Relaxed structures from a DFT study of interstitial O in amorphous InGaZnO4 (cooled at 3 K/ps)

They can include metastable forms and reference structures, such as a clean host or a free molecule. Learned potentials proposed many of the starting structures, and made any amorphous part.

A periodic cell (Ga24In24O97Zn24), relaxed in r2SCAN:
169
Lattice="12.7568 0 0 0 12.7568 0 0 0 12.7568" pbc="T T T"
Zn 2.579 10.692 0.079
O 9.603 1.133 0.216
O 12.39 8.295 0.161
O 4.787 10.373 0.335
O 4.942 3.954 0.379
O 2.514 8.651 0.415
Ga 8.583 9.052 0.392
O 9.874 10.501 0.428
O 5.205 7.361 0.514
O 1.656 5.405 0.629
O 5.163 0.754 0.737
O 9.542 7.473 0.658
Zn 12.552 4.712 0.917
Ga 4.242 8.755 1.086
Ga 8.315 4.34 1.247
In 11.915 10.19 1.172
O 11.793 2.982 1.346
Zn 5.27 5.644 1.28
In 6.245 11.668 1.274
Zn 5.755 2.528 1.436
O 2.536 2.353 1.468
In 1.143 7.407 1.471
Zn 12.642 0.945 1.633
O 7.14 5.573 1.81
O 2.405 11.806 1.752
O 7.633 2.753 1.945
O 7.657 9.724 1.869
Zn 8.978 1.268 2.02
Zn 2.524 4.27 2.016
O 12.137 6.176 2.163
O 11.522 12.083 2.205
O 7.885 12.466 2.406
In 3.596 0.735 2.487
O 9.708 4.771 2.588
O 0.562 9.256 2.594
In 10.293 7.088 2.685
In 9.318 10.964 2.656
O 10.67 9.289 2.796
O 4.101 5.229 2.874
O 3.845 8.973 2.93
O 5.071 12.02 3.054
O 4.914 2.304 3.176
O 2.021 6.826 3.279
In 2.013 10.545 3.341
In 11.37 3.111 3.399
O 1.228 3.86 3.517
O 12.721 1.351 3.55
Ga 7.204 6.003 3.635
Zn 7.179 8.768 3.597
O 9.717 1.896 3.738
Ga 3.882 7.105 3.652
O 5.813 7.283 3.734
O 8.519 7.353 3.723
O 8.871 4.682 3.812
Zn 7.788 2.901 3.988
Ga 4.706 3.878 4.033
Ga 12.069 9.296 4.076
Zn 4.827 10.31 4.083
Zn 6.712 12.459 4.06
Ga 11.769 12.451 4.123
In 0.485 5.738 4.258
O 2.658 0.941 4.481
Ga 1.401 2.307 4.516
O 6.436 4.408 4.483
O 11.918 7.393 4.503
O 6.71 10.464 4.5
O 0.172 11 4.518
O 9.959 11.74 4.492
O 11.633 4.471 4.892
O 7.379 1.247 4.99
O 3.152 10.651 5.088
O 3.489 3.841 5.431
O 3.605 7.062 5.486
Zn 9.93 4.868 5.633
In 9.389 0.824 5.676
O 11.162 9.456 5.734
O 11.46 0.594 5.793
Ga 11.211 7.668 6.196
In 3.03 12.486 6.221
O 0.852 2.527 6.281
O 8.696 3.51 6.309
Ga 3.022 5.471 6.253
Zn 9.666 10.615 6.28
O 1.189 5.648 6.434
O 9.76 6.606 6.388
Zn 6.876 4.426 6.461
O 6.997 6.32 6.485
O 8.298 9.222 6.473
O 5.253 12.262 6.492
Zn 6.326 1.163 6.581
Zn 5.301 7.136 6.619
O 1.102 8.847 6.586
O 5.179 9.033 6.659
In 6.645 10.482 6.671
In 3.132 9.135 6.762
O 8.268 12.043 6.768
In 12.714 10.521 6.907
Ga 12.75 1.04 7.006
Ga 8.268 7.49 7.013
O 1.07 12.296 6.981
Zn 3.841 2.805 7.089
O 5.845 2.972 7.204
Zn 0.255 4.075 7.424
O 4.393 5.555 7.499
O 10.909 11.111 7.814
O 3.44 1.072 7.935
O 11.77 7.637 7.921
O 9.824 1.388 7.967
Ga 9.44 3.221 7.976
O 11.007 4.148 8.1
O 3.258 10.965 8.085
In 0.957 7.106 8.209
O 2.917 7.743 8.347
O 2.614 3.674 8.39
O 6.59 0.938 8.643
In 4.905 12.299 8.644
O 12.632 1.612 8.744
O 8.449 7.726 8.844
In 8.329 12.451 8.808
O 6.695 10.839 8.931
Ga 6.481 2.746 9.037
Ga 3.828 4.903 9.094
Zn 10.325 7.517 9.123
O 8.113 3.63 9.228
O 0.386 5.162 9.186
O 0.31 10.325 9.26
Ga 2.022 11.111 9.421
In 2.038 1.959 9.513
Ga 10.934 1.307 9.6
Ga 11.096 10.626 9.569
O 5.148 3.802 9.744
Zn 8.042 9.364 9.67
Ga 11.502 4.582 9.929
O 9.251 10.878 10.008
O 1.66 12.715 10.222
O 10.139 5.93 10.292
O 9.093 0.863 10.383
In 3.311 7.985 10.383
O 1.229 7.379 10.479
O 5.242 8.561 10.505
O 11.11 8.865 10.492
O 11.005 2.887 10.611
O 3.466 5.807 10.634
O 11.406 12.376 10.587
Zn 8.473 5.018 10.653
O 4.805 12.181 10.693
O 2.531 10.012 10.857
In 0.464 9.159 11.13
O 1.342 3.237 11.16
In 1.445 5.325 11.192
In 5.88 10.42 11.17
O 3.468 1.813 11.273
O 6.421 2.258 11.281
O 6.786 5.512 11.373
Ga 0.296 12.498 11.427
Ga 5.634 4.076 11.489
Zn 6.293 7.342 11.622
O 7.608 8.882 11.614
Ga 5.034 0.969 11.667
Zn 8.307 2.104 11.674
O 12.089 5.288 11.824
In 9.309 12.066 11.861
In 10.962 7.069 11.956
O 7.234 11.738 12.174
O 8.996 3.899 12.369
O 0.421 10.914 12.387
Ga 2.102 2.193 12.472
Zn 10.767 2.741 12.501
O 0.606 1.022 12.66

A periodic cell (Ga24In24O97Zn24), relaxed in HSE06:
169
Lattice="12.7568 0 0 0 12.7568 0 0 0 12.7568" pbc="T T T"
Zn 2.564 10.684 0.106
O 9.593 1.121 0.207
O 12.403 8.3 0.159
O 4.963 3.956 0.36
Ga 8.591 9.062 0.388
O 4.801 10.373 0.353
O 9.883 10.508 0.42
O 5.187 7.361 0.513
O 2.511 8.665 0.45
O 1.645 5.416 0.636
O 9.564 7.49 0.638
O 5.166 0.755 0.727
Zn 12.539 4.728 0.923
Ga 4.243 8.759 1.097
Ga 8.311 4.318 1.24
In 11.919 10.182 1.169
Zn 5.262 5.642 1.275
In 6.242 11.687 1.27
Zn 5.741 2.529 1.437
O 11.783 2.991 1.351
O 2.546 2.348 1.463
In 1.146 7.413 1.483
Zn 12.632 0.94 1.632
O 7.141 5.559 1.781
O 2.416 11.808 1.783
O 7.625 2.745 1.949
O 7.69 9.717 1.879
Zn 8.957 1.261 2.012
Zn 2.519 4.271 2.022
O 12.127 6.198 2.163
O 11.526 12.071 2.202
O 7.891 12.445 2.401
In 3.596 0.744 2.503
O 9.688 4.762 2.576
O 0.565 9.263 2.598
In 9.332 10.959 2.639
In 10.29 7.097 2.659
O 10.679 9.286 2.786
O 4.104 5.23 2.874
O 3.853 8.967 2.939
O 5.082 12.041 3.045
O 4.902 2.318 3.177
O 2.023 6.816 3.279
In 11.353 3.096 3.393
In 1.994 10.557 3.356
O 12.708 1.354 3.55
O 1.24 3.863 3.53
Ga 7.203 5.997 3.593
Zn 7.184 8.761 3.6
O 9.715 1.883 3.735
Ga 3.89 7.106 3.661
O 5.823 7.274 3.709
O 8.527 7.334 3.694
O 8.875 4.68 3.775
Zn 7.798 2.898 3.997
Ga 4.714 3.891 4.037
Ga 12.068 9.291 4.073
Zn 4.81 10.335 4.068
Zn 6.731 12.44 4.061
Ga 11.762 12.444 4.119
In 0.482 5.737 4.25
O 2.653 0.95 4.487
Ga 1.386 2.305 4.515
O 6.447 4.42 4.478
O 11.939 7.397 4.509
O 6.686 10.454 4.507
O 0.162 10.997 4.508
O 9.956 11.729 4.476
O 11.622 4.479 4.845
O 7.394 1.235 5
O 3.143 10.672 5.085
O 3.512 3.856 5.441
O 3.621 7.057 5.487
Zn 9.927 4.887 5.605
In 9.39 0.789 5.667
O 11.169 9.452 5.731
O 11.45 0.582 5.788
Ga 3.019 5.478 6.245
Ga 11.219 7.668 6.19
In 3.025 12.496 6.226
O 0.824 2.527 6.27
O 8.702 3.542 6.31
Zn 9.661 10.59 6.287
O 1.19 5.649 6.434
O 9.757 6.624 6.368
O 8.274 9.215 6.448
Zn 6.886 4.439 6.458
O 5.253 12.257 6.5
Zn 6.33 1.159 6.584
O 6.969 6.331 6.579
O 1.11 8.876 6.592
Zn 5.272 7.143 6.703
O 5.161 9.044 6.702
In 6.636 10.474 6.672
In 3.126 9.166 6.772
O 8.278 12.033 6.776
In 12.715 10.525 6.904
Ga 12.741 1.038 6.999
Ga 8.27 7.494 7.018
O 1.061 12.298 6.952
Zn 3.846 2.811 7.098
O 5.851 2.974 7.203
Zn 0.261 4.078 7.432
O 4.34 5.561 7.533
O 10.92 11.08 7.814
O 3.444 1.062 7.927
O 11.789 7.608 7.904
O 9.827 1.393 7.964
Ga 9.445 3.222 7.965
O 11.013 4.141 8.109
O 3.25 10.98 8.096
In 0.965 7.099 8.213
O 2.898 7.773 8.346
O 2.608 3.64 8.41
O 6.59 0.938 8.638
In 4.908 12.297 8.639
O 12.634 1.595 8.739
O 8.491 7.763 8.832
In 8.32 12.445 8.808
O 6.702 10.843 8.927
Ga 6.481 2.747 9.027
Ga 3.807 4.875 9.115
Zn 10.353 7.517 9.125
O 8.117 3.619 9.221
O 0.389 5.168 9.197
O 0.312 10.335 9.279
Ga 2.025 11.106 9.439
In 2.034 1.945 9.523
Ga 10.934 1.309 9.593
Ga 11.106 10.634 9.575
O 5.15 3.798 9.747
Zn 8.042 9.374 9.683
Ga 11.505 4.58 9.93
O 9.262 10.887 10.009
O 1.654 12.711 10.225
O 10.153 5.933 10.298
O 9.095 0.847 10.372
In 3.309 7.984 10.366
O 1.233 7.386 10.483
O 5.225 8.574 10.524
O 11.128 8.865 10.494
O 11.013 2.882 10.61
Zn 8.482 5.016 10.641
O 3.439 5.814 10.624
O 11.41 12.381 10.584
O 4.832 12.182 10.682
O 2.528 10.002 10.866
In 0.472 9.161 11.132
O 1.363 3.244 11.166
In 1.438 5.331 11.204
In 5.87 10.421 11.187
O 3.454 1.784 11.273
O 6.417 2.251 11.27
O 6.791 5.521 11.346
Ga 0.292 12.494 11.428
Ga 5.665 4.074 11.48
Zn 8.306 2.094 11.649
Zn 6.286 7.348 11.631
O 7.602 8.89 11.621
Ga 5.03 0.97 11.66
O 12.09 5.299 11.826
In 10.981 7.081 11.949
In 9.302 12.062 11.854
O 7.239 11.717 12.184
O 8.981 3.882 12.362
O 0.42 10.914 12.39
Ga 2.1 2.185 12.473
Zn 10.758 2.73 12.501
O 0.604 1.018 12.659

A periodic cell (Ga24In24O97Zn24, charge -1, net moment 1 μB), relaxed in r2SCAN:
169
Lattice="12.7568 0 0 0 12.7568 0 0 0 12.7568" pbc="T T T"
Zn 2.583 10.681 0.084
O 9.603 1.131 0.227
O 12.4 8.294 0.158
O 4.787 10.375 0.33
O 4.95 3.966 0.383
O 2.54 8.642 0.405
Ga 8.579 9.051 0.389
O 9.867 10.499 0.423
O 5.239 7.361 0.529
O 1.668 5.41 0.617
O 9.539 7.48 0.633
O 5.159 0.76 0.736
Zn 12.544 4.734 0.933
Ga 4.264 8.751 1.088
In 11.909 10.183 1.175
O 11.852 2.952 1.299
Ga 8.393 4.356 1.284
Zn 5.326 5.641 1.31
In 6.235 11.672 1.272
Zn 5.759 2.54 1.444
O 2.537 2.358 1.457
In 1.172 7.417 1.478
Zn 12.588 0.992 1.626
O 7.175 5.563 1.848
O 2.419 11.793 1.754
O 7.634 2.763 1.941
O 7.642 9.719 1.859
Zn 8.945 1.259 2.019
Zn 2.534 4.275 1.999
O 9.949 4.803 2.216
O 12.221 6.215 2.182
O 11.512 12.083 2.194
O 7.878 12.447 2.402
In 3.578 0.741 2.486
O 0.571 9.266 2.597
In 10.273 6.979 2.651
In 9.313 10.942 2.659
O 10.667 9.268 2.772
O 4.104 5.232 2.865
O 3.886 8.957 2.929
O 5.066 12.028 3.056
O 4.88 2.304 3.167
In 11.209 3.244 3.297
O 2.046 6.845 3.291
In 1.983 10.58 3.362
O 12.639 1.396 3.546
O 1.27 3.882 3.516
Zn 7.178 8.747 3.586
O 9.696 1.892 3.723
Ga 7.269 5.963 3.69
Ga 3.908 7.095 3.654
O 8.549 7.379 3.725
O 5.846 7.248 3.795
Zn 7.772 2.942 3.981
Ga 4.657 3.87 4.039
O 8.754 4.696 4.028
Ga 12.047 9.279 4.061
Zn 4.828 10.312 4.072
Zn 6.713 12.458 4.059
Ga 11.74 12.48 4.111
In 0.493 5.739 4.246
O 2.592 0.935 4.463
Ga 1.313 2.309 4.49
O 6.352 4.389 4.529
O 11.931 7.389 4.52
O 6.714 10.458 4.495
O 0.139 11.01 4.513
O 9.938 11.755 4.483
O 11.63 4.471 4.88
O 7.357 1.261 4.973
O 3.153 10.659 5.084
O 3.463 3.843 5.452
O 3.605 7.065 5.489
Zn 9.901 4.854 5.634
In 9.374 0.878 5.672
O 11.145 9.453 5.723
O 11.437 0.571 5.816
Ga 11.208 7.665 6.197
In 3.019 12.501 6.21
O 0.829 2.526 6.28
Ga 3.017 5.478 6.264
Zn 9.662 10.635 6.263
O 8.716 3.413 6.362
O 1.183 5.658 6.446
O 9.779 6.586 6.45
Zn 6.904 4.387 6.452
O 7.024 6.29 6.508
Zn 5.333 7.12 6.543
O 8.304 9.225 6.499
O 5.249 12.267 6.485
Zn 6.33 1.169 6.579
O 1.111 8.862 6.575
O 5.189 9.024 6.648
In 6.647 10.483 6.664
In 3.142 9.13 6.758
O 8.265 12.064 6.76
In 12.704 10.523 6.883
Ga 12.735 1.039 7.01
Ga 8.277 7.486 7.026
O 1.064 12.297 6.982
Zn 3.839 2.812 7.094
O 5.84 2.965 7.225
Zn 0.24 4.081 7.41
O 4.389 5.574 7.504
O 10.907 11.1 7.811
O 3.436 1.071 7.93
O 11.779 7.673 7.923
O 9.854 1.362 8.011
Ga 9.458 3.194 8.026
O 11.017 4.138 8.115
O 3.262 10.965 8.079
In 0.955 7.109 8.211
O 2.619 3.675 8.401
O 2.906 7.761 8.356
O 6.596 0.932 8.643
In 4.906 12.301 8.636
O 12.645 1.603 8.754
In 8.345 12.457 8.805
O 8.449 7.724 8.858
O 6.697 10.84 8.926
Ga 6.479 2.739 9.053
Ga 3.836 4.909 9.094
Zn 10.328 7.502 9.114
O 0.388 5.167 9.188
O 8.115 3.615 9.25
O 0.309 10.322 9.259
Ga 2.021 11.104 9.412
In 2.03 1.958 9.511
Ga 10.952 1.295 9.627
Ga 11.098 10.618 9.565
Zn 8.046 9.37 9.663
O 5.151 3.81 9.751
Ga 11.511 4.579 9.939
O 9.255 10.881 10.007
O 1.664 12.706 10.218
O 10.144 5.925 10.29
O 9.089 0.855 10.402
In 3.307 7.986 10.391
O 1.226 7.377 10.483
O 5.235 8.568 10.511
O 11.108 8.863 10.49
O 11.013 2.884 10.617
O 3.465 5.811 10.634
O 11.415 12.367 10.595
Zn 8.478 5.008 10.672
O 4.802 12.183 10.687
O 2.529 10.011 10.855
In 0.462 9.158 11.128
O 1.329 3.233 11.157
In 1.448 5.322 11.197
In 5.883 10.427 11.165
O 3.456 1.812 11.268
O 6.404 2.252 11.269
O 6.781 5.529 11.354
Ga 0.308 12.483 11.432
Ga 5.642 4.087 11.495
Zn 6.296 7.351 11.619
O 7.603 8.899 11.607
Ga 5.022 0.971 11.667
Zn 8.287 2.091 11.682
O 12.089 5.289 11.829
In 9.306 12.067 11.871
In 10.967 7.073 11.951
O 7.228 11.748 12.172
O 8.945 3.869 12.338
O 0.427 10.901 12.392
Ga 2.087 2.188 12.47
Zn 10.729 2.78 12.508
O 0.632 0.988 12.673

A periodic cell (Ga24In24O97Zn24, charge -1, net moment 1 μB), relaxed in HSE06:
169
Lattice="12.7568 0 0 0 12.7568 0 0 0 12.7568" pbc="T T T"
Zn 2.568 10.672 0.115
O 9.596 1.117 0.217
O 12.412 8.298 0.159
O 4.8 10.373 0.347
O 4.969 3.969 0.365
O 2.535 8.655 0.442
Ga 8.587 9.06 0.384
O 9.877 10.504 0.412
O 5.218 7.359 0.521
O 1.655 5.42 0.626
O 9.559 7.495 0.609
O 5.163 0.761 0.726
Zn 12.53 4.749 0.939
Ga 4.265 8.752 1.098
In 11.912 10.174 1.173
O 11.838 2.959 1.305
Ga 8.394 4.337 1.28
Zn 5.316 5.642 1.304
In 6.232 11.69 1.268
Zn 5.747 2.542 1.442
O 2.55 2.355 1.453
In 1.174 7.424 1.495
Zn 12.572 0.994 1.625
O 7.175 5.548 1.816
O 2.43 11.8 1.786
O 7.63 2.755 1.941
O 7.675 9.713 1.868
Zn 8.928 1.249 2.01
Zn 2.528 4.278 2.007
O 9.935 4.802 2.214
O 12.211 6.235 2.185
O 11.51 12.071 2.192
O 7.883 12.426 2.398
In 3.58 0.752 2.503
In 10.265 6.976 2.617
O 0.574 9.277 2.603
In 9.329 10.937 2.642
O 10.675 9.264 2.762
O 4.108 5.231 2.867
O 3.901 8.944 2.935
O 5.076 12.049 3.045
O 4.876 2.316 3.17
In 11.182 3.241 3.289
O 2.05 6.832 3.293
In 1.952 10.608 3.381
O 12.627 1.394 3.546
O 1.28 3.884 3.53
Ga 7.268 5.959 3.643
Zn 7.18 8.739 3.586
O 9.694 1.88 3.719
Ga 3.92 7.096 3.664
O 8.555 7.36 3.694
O 5.857 7.236 3.756
Zn 7.774 2.929 3.982
Ga 4.669 3.882 4.044
O 8.758 4.691 3.998
Zn 4.805 10.337 4.048
Ga 12.044 9.271 4.056
Zn 6.731 12.435 4.06
Ga 11.73 12.477 4.105
In 0.492 5.737 4.238
O 2.588 0.944 4.47
Ga 1.296 2.305 4.486
O 6.37 4.396 4.52
O 11.963 7.396 4.533
O 6.683 10.446 4.504
O 0.124 11.011 4.506
O 9.933 11.743 4.469
O 11.623 4.479 4.841
O 7.372 1.244 4.985
O 3.141 10.68 5.08
O 3.489 3.859 5.461
O 3.627 7.061 5.494
Zn 9.907 4.872 5.62
In 9.374 0.835 5.657
O 11.15 9.449 5.719
O 11.425 0.561 5.811
Ga 11.22 7.665 6.193
In 3.013 12.511 6.216
O 0.804 2.526 6.269
Ga 3.016 5.486 6.255
Zn 9.657 10.61 6.272
O 8.717 3.458 6.365
Zn 6.91 4.406 6.449
O 1.188 5.658 6.449
O 9.774 6.609 6.425
O 8.278 9.22 6.472
O 5.248 12.261 6.495
Zn 6.331 1.164 6.584
O 6.992 6.307 6.596
O 1.117 8.893 6.584
Zn 5.298 7.13 6.661
O 5.168 9.036 6.708
In 6.635 10.476 6.665
In 3.133 9.162 6.769
O 8.275 12.053 6.77
In 12.704 10.53 6.876
Ga 12.726 1.039 7.002
Ga 8.277 7.492 7.029
O 1.054 12.3 6.953
Zn 3.839 2.816 7.101
O 5.843 2.969 7.221
Zn 0.246 4.082 7.418
O 4.336 5.577 7.542
O 10.919 11.069 7.811
O 3.439 1.062 7.922
O 11.797 7.64 7.911
O 9.854 1.368 8.009
Ga 9.46 3.195 8.015
O 11.021 4.131 8.122
O 3.251 10.981 8.092
In 0.962 7.099 8.218
O 2.611 3.641 8.421
O 2.887 7.788 8.354
O 6.594 0.934 8.64
In 4.907 12.299 8.633
O 12.646 1.588 8.749
O 8.488 7.762 8.845
In 8.333 12.453 8.805
O 6.704 10.846 8.923
Ga 6.478 2.743 9.038
Ga 3.812 4.876 9.119
Zn 10.352 7.504 9.118
O 8.118 3.602 9.247
O 0.392 5.171 9.2
O 0.31 10.332 9.284
Ga 2.023 11.099 9.432
In 2.024 1.943 9.523
Ga 10.952 1.296 9.62
Ga 11.109 10.625 9.571
Zn 8.045 9.382 9.677
O 5.15 3.801 9.756
Ga 11.515 4.577 9.94
O 9.267 10.89 10.006
O 1.656 12.702 10.223
O 10.157 5.927 10.295
O 9.089 0.839 10.392
In 3.305 7.983 10.372
O 1.23 7.383 10.489
O 5.219 8.579 10.525
O 11.125 8.861 10.494
O 11.021 2.879 10.615
O 3.438 5.817 10.626
O 11.418 12.375 10.593
Zn 8.489 5.004 10.663
O 4.827 12.185 10.677
O 2.528 10 10.865
In 0.471 9.159 11.133
O 1.351 3.24 11.165
In 1.441 5.328 11.212
In 5.871 10.426 11.182
O 3.441 1.781 11.27
O 6.401 2.246 11.266
O 6.785 5.534 11.324
Ga 0.304 12.48 11.436
Ga 5.674 4.082 11.488
Zn 6.289 7.354 11.624
O 7.595 8.905 11.614
Ga 5.018 0.972 11.661
Zn 8.287 2.082 11.66
O 12.089 5.299 11.832
In 10.986 7.085 11.942
In 9.298 12.062 11.863
O 7.232 11.726 12.182
O 8.935 3.855 12.333
O 0.425 10.901 12.398
Ga 2.087 2.18 12.473
Zn 10.72 2.769 12.507
O 0.628 0.986 12.674

A periodic cell (Ga24In24O97Zn24, charge -2), relaxed in r2SCAN:
169
Lattice="12.7568 0 0 0 12.7568 0 0 0 12.7568" pbc="T T T"
O 12.258 8.091 0.145
Zn 2.479 10.641 0.079
O 9.594 1.203 0.182
O 5.142 3.948 0.288
Ga 8.565 9.058 0.416
O 4.822 10.358 0.354
O 9.846 10.5 0.424
O 2.487 8.621 0.458
O 10.066 4.703 0.635
O 5.19 7.373 0.589
O 5.214 0.776 0.72
O 1.681 5.346 0.656
O 9.455 7.507 0.843
Zn 12.615 4.572 0.971
Ga 8.332 4.379 1.091
Ga 4.213 8.779 1.122
Zn 5.285 5.607 1.245
In 11.832 10.016 1.167
In 6.27 11.672 1.266
Zn 5.871 2.547 1.435
O 11.865 2.846 1.447
O 2.586 2.34 1.464
In 1.099 7.332 1.452
Zn 12.525 0.927 1.658
O 7.19 5.603 1.806
O 2.442 11.746 1.752
O 7.638 9.757 1.888
Zn 8.98 1.306 2.007
O 7.739 2.849 2.038
Zn 2.564 4.238 2.054
O 12.153 6.053 2.242
O 11.461 12.01 2.22
O 7.915 12.481 2.4
In 3.633 0.73 2.47
O 0.518 9.178 2.594
In 9.359 10.98 2.652
In 10.205 6.842 2.82
O 10.614 9.217 2.839
O 4.156 5.207 2.881
O 3.809 8.996 2.965
O 5.111 12.027 3.06
O 4.967 2.313 3.155
O 2.034 6.802 3.268
In 1.974 10.489 3.327
In 11.253 3.262 3.427
O 9.627 4.807 3.464
O 12.684 1.309 3.586
O 1.288 3.839 3.557
Ga 7.12 6.054 3.59
Zn 7.168 8.785 3.577
Ga 3.865 7.1 3.67
O 5.765 7.327 3.702
O 9.738 1.87 3.767
O 8.442 7.323 3.875
Zn 7.997 3.006 4.049
Ga 4.797 3.871 4.043
Ga 12.023 9.233 4.092
Zn 4.821 10.338 4.103
Ga 11.759 12.429 4.139
Zn 6.755 12.465 4.061
In 0.526 5.713 4.284
O 2.674 0.934 4.447
Ga 1.341 2.238 4.494
O 6.566 4.449 4.461
O 6.722 10.447 4.536
O 0.135 10.946 4.502
O 9.948 11.708 4.522
O 11.892 7.322 4.552
O 7.399 1.263 4.988
O 3.126 10.655 5.072
O 11.79 4.369 5.16
Zn 9.916 4.976 5.416
O 3.615 3.863 5.468
O 3.624 7.027 5.508
In 9.384 0.782 5.69
O 11.451 0.564 5.816
O 11.123 9.408 5.767
O 8.714 3.579 6.131
In 3.013 12.488 6.197
O 0.907 2.46 6.3
Ga 3.067 5.443 6.312
Ga 11.244 7.637 6.266
Zn 9.655 10.588 6.308
O 1.231 5.619 6.443
O 9.778 6.58 6.433
O 1.058 8.816 6.446
Zn 6.282 1.167 6.524
Zn 6.884 4.426 6.517
O 5.217 12.242 6.457
O 5.133 9.041 6.644
O 6.963 6.317 6.657
In 3.072 9.132 6.731
In 6.62 10.461 6.695
O 8.248 11.988 6.741
Zn 5.271 7.157 6.758
O 8.306 9.211 6.779
In 12.716 10.489 6.909
O 1.063 12.272 6.947
Ga 12.739 1.006 7.023
Zn 3.834 2.783 7.123
Zn 12.731 4.084 7.102
Ga 8.304 7.431 7.105
O 5.824 2.967 7.204
O 4.372 5.604 7.61
Ga 9.396 3.261 7.835
O 10.919 11.189 7.777
O 3.41 1.033 7.929
O 9.743 1.43 7.902
O 11.799 7.609 7.985
O 10.969 4.132 8.1
O 3.227 10.933 8.093
In 0.965 6.968 8.252
O 2.845 7.808 8.347
O 6.579 0.888 8.508
O 2.75 3.629 8.513
In 4.873 12.271 8.626
O 12.559 1.572 8.755
In 8.28 12.42 8.773
O 6.654 10.809 8.932
O 8.02 3.786 8.967
O 8.502 7.526 8.981
Ga 6.468 2.672 9.068
Ga 3.949 4.861 9.222
O 0.387 5.071 9.158
O 0.304 10.295 9.188
Zn 10.466 7.551 9.347
Ga 1.991 11.065 9.437
In 2.006 1.934 9.53
Ga 11.082 10.695 9.527
Ga 10.871 1.342 9.599
Zn 8.09 9.296 9.673
O 5.301 3.848 9.861
Ga 11.51 4.529 9.925
Zn 8.255 5.581 9.953
O 9.196 10.889 9.952
O 1.582 12.672 10.214
O 9.1 0.835 10.315
O 10.172 5.888 10.365
In 3.243 8.004 10.39
O 1.182 7.336 10.475
O 5.156 8.643 10.508
O 11.041 9.053 10.453
O 3.419 5.857 10.649
O 11.37 12.359 10.619
O 10.911 2.889 10.658
O 4.732 12.13 10.675
O 2.421 9.978 10.9
O 6.406 1.968 10.995
O 6.705 5.84 10.985
In 0.297 9.052 11.115
O 1.304 3.156 11.189
In 1.466 5.253 11.174
In 5.891 10.456 11.158
O 3.4 1.706 11.281
Ga 6.134 4.138 11.521
Ga 0.263 12.426 11.465
Ga 5.005 0.942 11.632
Zn 8.264 2.015 11.607
O 7.597 8.931 11.623
Zn 6.189 7.474 11.677
O 12.206 5.11 11.807
In 9.334 12.069 11.837
O 7.899 3.801 12.125
O 7.258 11.761 12.165
In 10.755 6.486 12.37
O 0.322 10.805 12.399
Ga 2.076 2.112 12.494
Zn 10.7 2.946 12.586
O 0.641 0.892 12.734
